Relaxed structures: I4/mmm La2BiO2(101) on R-3m PtCoO2(0001)

3 cells of La2BiO2(101) on 13 of PtCoO2(0001), with [11-1] along [41-50]; the film is strained by +3.0% and −3.2% in the plane and +0.2% along its normal. The learned potential PET-MAD placed the film on the substrate, for up to three pairs of terminations. DFT then relaxed up to 6 Å on each side of the interface, with the rest of the substrate held and the rest of the film rigid, and the same atoms of each slab alone.

The interface (9 Bi, 26 Co, 18 La, 70 O and 26 Pt atoms), relaxed in r2SCAN+rVV10:
149
Lattice="-1.4077 7.3145 0 -11.2614 -4.8763 0 0 0 35.84" pbc="T T F"
O -9.851 -4.064 6.737
O -11.259 -1.626 6.737
O -8.444 -1.626 6.737
O -5.628 -1.626 6.737
O -9.851 0.813 6.737
O -7.036 0.813 6.737
O -4.221 0.813 6.737
O -1.405 0.813 6.737
O -8.444 3.251 6.737
O -5.628 3.251 6.737
O -2.813 3.251 6.737
O -4.221 5.689 6.737
O -1.405 5.689 6.737
Co -11.26 -3.252 7.607
Co -8.444 -3.252 7.607
Co -9.852 -0.814 7.607
Co -7.037 -0.814 7.607
Co -4.221 -0.814 7.607
Co -11.26 1.625 7.607
Co -8.444 1.625 7.607
Co -5.629 1.625 7.607
Co -2.814 1.625 7.607
Co -7.037 4.063 7.607
Co -4.221 4.063 7.607
Co -1.406 4.063 7.607
Co -2.814 6.501 7.607
O -9.852 -2.44 8.604
O -7.037 -2.44 8.604
O -11.26 -0.002 8.604
O -8.444 -0.002 8.604
O -5.629 -0.002 8.604
O -2.814 -0.002 8.604
O -12.667 2.436 8.604
O -9.852 2.436 8.604
O -7.037 2.436 8.604
O -4.221 2.436 8.604
O -1.406 2.436 8.604
O -5.629 4.874 8.604
O -2.814 4.874 8.604
Pt -9.854 -2.44 10.575
Pt -7.039 -2.44 10.575
Pt -11.262 -0.001 10.575
Pt -8.447 -0.001 10.575
Pt -5.631 -0.001 10.575
Pt -2.816 -0.001 10.575
Pt -9.854 2.437 10.575
Pt -7.039 2.437 10.575
Pt -4.223 2.437 10.575
Pt -1.408 2.437 10.575
Pt -5.631 4.875 10.575
Pt -2.816 4.875 10.575
Pt -1.408 7.313 10.575
O -9.861 -2.426 12.571
O -7.05 -2.444 12.574
O -11.264 0.007 12.589
O -8.449 0.004 12.575
O -5.629 0.001 12.575
O -2.84 -0.004 12.566
O -9.844 2.425 12.575
O -7.038 2.446 12.593
O -4.24 2.433 12.578
O -1.392 2.446 12.559
O -5.627 4.852 12.58
O -2.813 4.886 12.573
O -1.406 7.301 12.565
Co -9.862 -4.056 13.524
Co -8.454 -1.62 13.545
Co -5.633 -1.628 13.535
Co -7.037 0.805 13.546
Co -1.41 0.814 13.514
Co -2.808 3.247 13.522
Co -4.227 5.689 13.541
Co -11.266 -1.63 13.555
Co -9.856 0.811 13.563
Co -4.226 0.812 13.557
Co -8.453 3.249 13.557
Co -5.63 3.244 13.576
Co -1.409 5.688 13.556
O -11.267 -3.255 14.443
O -7.037 -0.819 14.428
O -2.812 1.623 14.447
O -8.482 -3.228 14.497
O -4.225 -0.798 14.51
O -11.246 1.649 14.499
O -8.442 1.594 14.495
O -4.19 4.046 14.483
O -1.413 4.034 14.504
O -7.042 4.069 14.525
O -2.847 6.529 14.488
O -9.862 -0.813 14.613
O -5.627 1.612 14.616
Pt -8.473 -3.212 16.601
Pt -4.197 -0.869 16.636
Pt -7.054 -0.792 16.62
Pt -8.498 1.637 16.585
Pt -11.306 1.69 16.601
Pt -2.779 1.712 16.638
Pt -4.182 4.028 16.572
Pt -2.818 6.594 16.593
Pt -11.325 -3.189 16.708
Pt -9.819 -0.773 16.696
Pt -5.649 1.531 16.697
Pt -7.04 4.046 16.651
Pt -1.407 4.131 16.67
Bi -8.704 3.144 18.711
Bi -5.411 4.761 18.719
Bi -1.462 5.925 18.707
O -9.596 -0.662 18.881
O -5.758 1.295 18.879
La -7.203 -0.705 19.218
La -3.432 0.87 19.231
La -10.923 -2.565 19.372
O -1.888 2.378 19.72
La -10.142 0.738 20.912
La -6.365 2.457 20.994
La -2.617 3.985 21.054
O -7.799 0.593 21.215
O -11.515 -1.007 21.348
O -4.132 2.176 21.333
Bi -8.535 -3.307 22.162
Bi -4.433 -1.562 22.321
Bi -0.268 0.135 22.297
O -9.855 0.267 23.285
O -6.179 1.871 23.316
O -2.398 3.468 23.347
La -7.567 -0.011 23.544
La -11.29 -1.592 23.595
La -3.833 1.596 23.587
La -10.621 1.894 24.819
La -6.867 3.519 24.819
La -3.113 5.145 24.819
O -12.041 0.031 25.242
O -8.287 1.657 25.242
O -4.534 3.282 25.242
Bi -8.704 -2.113 26.595
Bi -4.951 -0.488 26.595
Bi -1.197 1.138 26.595
O -10.395 1.333 27.192
O -6.641 2.958 27.192
O -2.888 4.584 27.192
La -11.814 -0.522 27.456
La -8.06 1.104 27.456
La -4.307 2.729 27.456
La -11.046 2.787 28.735
La -7.292 4.413 28.735
La -3.538 6.038 28.735
O -8.766 2.67 29.144
O -5.013 4.296 29.144
O -1.259 5.921 29.144

The strained slab of I4/mmm La2BiO2(101) alone (9 Bi, 18 La and 18 O atoms), relaxed in r2SCAN+rVV10:
45
Lattice="-1.4077 7.3145 0 -11.2614 -4.8763 0 0 0 23.04" pbc="T T F"
O -9.514 -0.569 6.746
O -5.771 1.072 6.73
O -2.002 2.698 6.742
Bi -9.246 3.414 6.655
Bi -5.483 5.05 6.658
Bi -1.749 6.664 6.655
La -10.983 -2.299 6.928
La -7.235 -0.666 6.915
La -3.495 0.985 6.883
La -10.189 0.838 8.447
La -6.436 2.467 8.448
La -2.673 4.088 8.456
O -11.564 -1.077 8.812
O -7.811 0.55 8.805
O -4.055 2.169 8.798
Bi -8.156 -3.177 9.589
Bi -4.422 -1.555 9.589
Bi -0.634 0.081 9.588
O -9.909 0.239 10.785
O -6.155 1.864 10.783
O -2.402 3.484 10.788
La -11.316 -1.643 11.025
La -7.567 -0.017 11.019
La -3.814 1.606 11.015
La -10.642 1.908 12.193
La -6.888 3.534 12.193
La -3.134 5.159 12.193
O -12.062 0.045 12.616
O -8.309 1.671 12.616
O -4.555 3.296 12.616
Bi -8.726 -2.099 13.969
Bi -4.972 -0.474 13.969
Bi -1.218 1.152 13.969
O -10.416 1.347 14.566
O -6.663 2.972 14.566
O -2.909 4.598 14.566
La -11.835 -0.508 14.83
La -8.082 1.118 14.83
La -4.328 2.743 14.83
La -11.067 2.801 16.109
La -7.313 4.427 16.109
La -3.559 6.052 16.109
O -8.788 2.684 16.518
O -5.034 4.31 16.518
O -1.28 5.935 16.518

The interface (9 Bi, 26 Co, 18 La, 70 O and 26 Pt atoms), relaxed in r2SCAN+rVV10:
149
Lattice="-1.4077 7.3145 0 -11.2614 -4.8763 0 0 0 34.56" pbc="T T F"
Pt -11.258 -4.852 6.705
Pt -9.85 -2.414 6.705
Pt -7.034 -2.414 6.705
Pt -11.258 0.025 6.705
Pt -8.442 0.025 6.705
Pt -5.627 0.025 6.705
Pt -2.811 0.025 6.705
Pt -9.85 2.463 6.705
Pt -7.034 2.463 6.705
Pt -4.219 2.463 6.705
Pt -1.404 2.463 6.705
Pt -5.627 4.901 6.705
Pt -2.811 4.901 6.705
O -11.259 -4.874 8.812
O -9.852 -2.435 8.812
O -7.036 -2.435 8.812
O -11.259 0.003 8.812
O -8.444 0.003 8.812
O -5.629 0.003 8.812
O -2.813 0.003 8.812
O -9.852 2.441 8.812
O -7.036 2.441 8.812
O -4.221 2.441 8.812
O -1.406 2.441 8.812
O -5.629 4.879 8.812
O -2.813 4.879 8.812
Co -9.852 -4.061 9.747
Co -11.26 -1.623 9.747
Co -8.445 -1.623 9.747
Co -5.629 -1.623 9.747
Co -9.852 0.815 9.747
Co -7.037 0.815 9.747
Co -4.222 0.815 9.747
Co -1.406 0.815 9.747
Co -8.445 3.253 9.747
Co -5.629 3.253 9.747
Co -2.814 3.253 9.747
Co -4.222 5.691 9.747
Co -1.406 5.691 9.747
O -11.26 -3.249 10.709
O -8.444 -3.249 10.709
O -9.852 -0.811 10.709
O -7.037 -0.811 10.709
O -4.221 -0.811 10.709
O -11.26 1.627 10.709
O -8.444 1.627 10.709
O -5.629 1.627 10.709
O -2.814 1.627 10.709
O -7.037 4.066 10.709
O -4.221 4.066 10.709
O -1.406 4.066 10.709
O -2.814 6.504 10.709
Pt -8.458 -3.252 12.695
Pt -11.265 -3.249 12.711
Pt -9.858 -0.815 12.71
Pt -7.041 -0.807 12.697
Pt -4.222 -0.8 12.694
Pt -11.261 1.613 12.702
Pt -8.445 1.623 12.706
Pt -5.633 1.632 12.708
Pt -2.809 1.635 12.709
Pt -7.039 4.057 12.694
Pt -4.215 4.063 12.702
Pt -1.402 4.057 12.716
Pt -2.81 6.505 12.699
O -8.473 -3.256 14.677
O -11.274 -3.242 14.716
O -9.863 -0.813 14.714
O -7.046 -0.797 14.681
O -4.226 -0.784 14.673
O -11.262 1.6 14.693
O -8.439 1.618 14.706
O -5.634 1.646 14.709
O -2.801 1.65 14.711
O -7.043 4.043 14.673
O -1.394 4.049 14.729
O -4.207 4.058 14.691
O -2.809 6.502 14.685
Co -7.053 -2.442 15.592
Co -2.811 0.01 15.62
Co -9.847 2.425 15.639
Co -5.631 4.876 15.61
Co -1.411 7.305 15.645
Co -9.853 -2.43 15.662
Co -11.254 -0.005 15.694
Co -8.445 -0.003 15.676
Co -5.642 0.025 15.654
Co -7.042 2.436 15.681
Co -1.417 2.445 15.72
Co -4.213 2.453 15.677
Co -2.812 4.867 15.664
O -5.636 -1.627 16.524
O -9.819 -4.085 16.595
O -5.639 3.274 16.625
O -4.226 5.686 16.581
O -8.432 -1.643 16.651
O -9.842 0.816 16.666
O -7.065 0.806 16.704
O -4.219 0.822 16.662
O -1.393 0.786 16.721
O -8.473 3.268 16.679
O -2.825 3.275 16.705
O -1.419 5.712 16.662
O -11.268 -1.631 16.767
La -10.759 -3.49 18.535
La -6.744 -1.995 18.485
La -3.058 -0.301 18.505
La -8.751 1.673 18.724
O -4.483 -1.897 18.921
La -4.957 3.376 18.933
La -1.144 4.829 18.86
O -11.065 1.773 19.29
O -7.355 3.304 19.428
O -3.304 4.974 19.457
O -8.784 -3.078 19.93
O -1.046 0.228 20.044
Bi -9.35 -1.141 20.692
Bi -2.052 2.019 20.762
Bi -5.965 0.161 20.871
O -8.962 2.021 21.449
O -5.091 3.829 21.49
O -1.29 5.295 21.457
La -11.195 2.356 21.673
La -7.439 3.863 21.724
La -3.608 5.635 21.73
La -11.989 -0.919 23.277
La -8.235 0.707 23.277
La -4.482 2.332 23.277
O -10.574 0.933 23.538
O -6.82 2.558 23.538
O -3.067 4.184 23.538
Bi -8.772 -2.513 24.797
Bi -5.018 -0.888 24.797
Bi -1.264 0.738 24.797
O -8.477 1.254 25.53
O -4.724 2.88 25.53
O -0.97 4.505 25.53
La -10.837 1.513 25.872
La -7.083 3.138 25.872
La -3.329 4.764 25.872
La -11.642 -1.616 27.408
La -7.888 0.009 27.408
La -4.134 1.635 27.408
O -10.164 0.107 27.563
O -6.41 1.732 27.563
O -2.657 3.358 27.563
Bi -8.475 -3.247 27.707
Bi -4.721 -1.621 27.707
Bi -0.967 0.004 27.707

The strained slab of I4/mmm La2BiO2(101) alone (9 Bi, 18 La and 18 O atoms), relaxed in r2SCAN+rVV10:
45
Lattice="-1.4077 7.3145 0 -11.2614 -4.8763 0 0 0 23.04" pbc="T T F"
O -9.575 3.472 6.582
O -5.823 5.095 6.58
O -2.068 6.723 6.582
La -10.447 -3.722 7.005
La -6.692 -2.097 7.005
La -2.939 -0.472 7.004
La -8.858 1.885 8.262
La -5.104 3.511 8.262
La -1.35 5.136 8.262
O -11.189 2.106 8.519
O -7.437 3.732 8.52
O -3.682 5.357 8.519
Bi -9.478 -1.362 9.188
Bi -5.702 0.271 9.182
Bi -1.96 1.892 9.189
O -9.105 2.469 10.453
O -5.354 4.097 10.453
O -1.6 5.723 10.453
La -11.434 2.696 10.9
La -7.678 4.32 10.9
La -3.925 5.948 10.899
La -8.357 0.779 12.045
La -4.603 2.404 12.045
La -0.849 4.03 12.045
O -10.696 1.005 12.306
O -6.942 2.63 12.306
O -3.188 4.256 12.306
Bi -8.893 -2.441 13.564
Bi -5.139 -0.816 13.564
Bi -1.386 0.81 13.564
O -8.599 1.326 14.297
O -4.845 2.952 14.297
O -1.091 4.577 14.297
La -10.958 1.585 14.639
La -7.205 3.21 14.639
La -3.451 4.836 14.639
La -11.763 -1.544 16.176
La -8.009 0.081 16.176
La -4.255 1.707 16.176
O -10.286 0.179 16.331
O -6.532 1.804 16.331
O -2.778 3.43 16.331
Bi -8.596 -3.175 16.475
Bi -4.842 -1.549 16.475
Bi -1.088 0.076 16.475

The interface (9 Bi, 26 Co, 18 La, 70 O and 26 Pt atoms), relaxed in r2SCAN+rVV10:
149
Lattice="-1.4077 7.3145 0 -11.2614 -4.8763 0 0 0 35.84" pbc="T T F"
O -9.851 -4.064 7.066
O -11.259 -1.626 7.066
O -8.444 -1.626 7.066
O -5.628 -1.626 7.066
O -9.851 0.813 7.066
O -7.036 0.813 7.066
O -4.221 0.813 7.066
O -1.405 0.813 7.066
O -8.444 3.251 7.066
O -5.628 3.251 7.066
O -2.813 3.251 7.066
O -4.221 5.689 7.066
O -1.405 5.689 7.066
Co -11.26 -3.252 7.936
Co -8.444 -3.252 7.936
Co -9.852 -0.814 7.936
Co -7.037 -0.814 7.936
Co -4.221 -0.814 7.936
Co -11.26 1.625 7.936
Co -8.444 1.625 7.936
Co -5.629 1.625 7.936
Co -2.814 1.625 7.936
Co -7.037 4.063 7.936
Co -4.221 4.063 7.936
Co -1.406 4.063 7.936
Co -2.814 6.501 7.936
O -9.852 -2.44 8.933
O -7.037 -2.44 8.933
O -11.26 -0.002 8.933
O -8.444 -0.002 8.933
O -5.629 -0.002 8.933
O -2.814 -0.002 8.933
O -12.667 2.436 8.933
O -9.852 2.436 8.933
O -7.037 2.436 8.933
O -4.221 2.436 8.933
O -1.406 2.436 8.933
O -5.629 4.874 8.933
O -2.814 4.874 8.933
Pt -9.854 -2.44 10.903
Pt -7.039 -2.44 10.903
Pt -11.262 -0.001 10.903
Pt -8.447 -0.001 10.903
Pt -5.631 -0.001 10.903
Pt -2.816 -0.001 10.903
Pt -9.854 2.437 10.903
Pt -7.039 2.437 10.903
Pt -4.223 2.437 10.903
Pt -1.408 2.437 10.903
Pt -5.631 4.875 10.903
Pt -2.816 4.875 10.903
Pt -1.408 7.313 10.903
O -9.844 -2.443 12.895
O -7.039 -2.432 12.909
O -11.276 0.005 12.904
O -8.455 -0.011 12.892
O -5.618 -0.011 12.898
O -2.822 -0.014 12.92
O -9.845 2.44 12.897
O -7.046 2.449 12.893
O -4.231 2.428 12.901
O -1.412 2.422 12.893
O -5.625 4.889 12.912
O -2.824 4.885 12.913
O -1.413 7.304 12.904
Co -11.276 -1.62 13.848
Co -7.036 0.827 13.835
Co -9.847 -4.079 13.861
Co -8.456 -1.627 13.877
Co -5.629 -1.625 13.882
Co -9.839 0.821 13.871
Co -4.24 0.814 13.889
Co -1.419 0.79 13.874
Co -8.447 3.238 13.877
Co -5.618 3.247 13.875
Co -2.816 3.261 13.871
Co -4.228 5.672 13.913
Co -1.41 5.675 13.899
O -11.246 -3.28 14.76
O -9.851 -0.805 14.817
O -7.042 -0.802 14.812
O -11.256 1.638 14.829
O -8.44 1.621 14.789
O -5.636 1.629 14.798
O -2.826 1.623 14.827
O -7.039 4.065 14.836
O -4.224 4.053 14.823
O -1.407 4.056 14.807
O -8.462 -3.251 14.871
O -4.243 -0.825 14.904
O -2.811 6.506 14.917
Pt -11.403 -2.667 16.677
Pt -6.996 0.023 16.7
Pt -8.605 -3.197 16.884
Pt -4.501 -1.028 16.909
Pt -1.309 -0.505 16.94
Pt -2.739 2.085 16.875
Pt -6.979 3.745 16.878
Pt -9.765 -0.558 16.992
Pt -11.248 1.626 17.022
Pt -4.117 4.3 17.323
Pt -8.632 1.832 17.404
Pt -5.3 1.844 17.43
Pt -1.398 4.323 17.524
O -8.71 -3.146 18.901
O -4.836 -1.346 18.895
O -1.149 -0.01 18.903
La -7.177 -1.393 19.149
La -10.975 -3.034 19.4
La -3.403 0.383 19.392
La -5.469 4.023 20.142
La -9.257 2.357 20.272
La -1.774 5.548 20.277
O -7.767 4.165 20.608
O -11.582 2.506 20.728
O -4.071 5.824 20.74
Bi -9.481 -0.859 21.807
Bi -6.397 0.609 21.834
Bi -2.243 2.313 21.929
O -5.654 4.42 22.645
O -9.454 2.849 22.681
O -1.925 6.068 22.703
La -6.555 -2.691 22.942
La -10.355 -4.278 23.021
La -2.843 -1.036 23.012
La -8.74 1.285 24.385
La -4.986 2.911 24.385
La -1.233 4.536 24.385
O -11.079 1.511 24.646
O -7.325 3.137 24.646
O -3.571 4.762 24.646
Bi -9.277 -1.935 25.905
Bi -5.523 -0.309 25.905
Bi -1.769 1.316 25.905
O -8.982 1.833 26.637
O -5.228 3.458 26.637
O -1.474 5.083 26.637
La -11.342 2.091 26.979
La -7.588 3.717 26.979
La -3.834 5.342 26.979
La -8.393 0.588 28.516
La -4.639 2.213 28.516
La -0.885 3.839 28.516
O -10.669 0.685 28.671
O -6.915 2.311 28.671
O -3.161 3.936 28.671
Bi -8.979 -2.668 28.815
Bi -5.226 -1.043 28.815
Bi -1.472 0.583 28.815
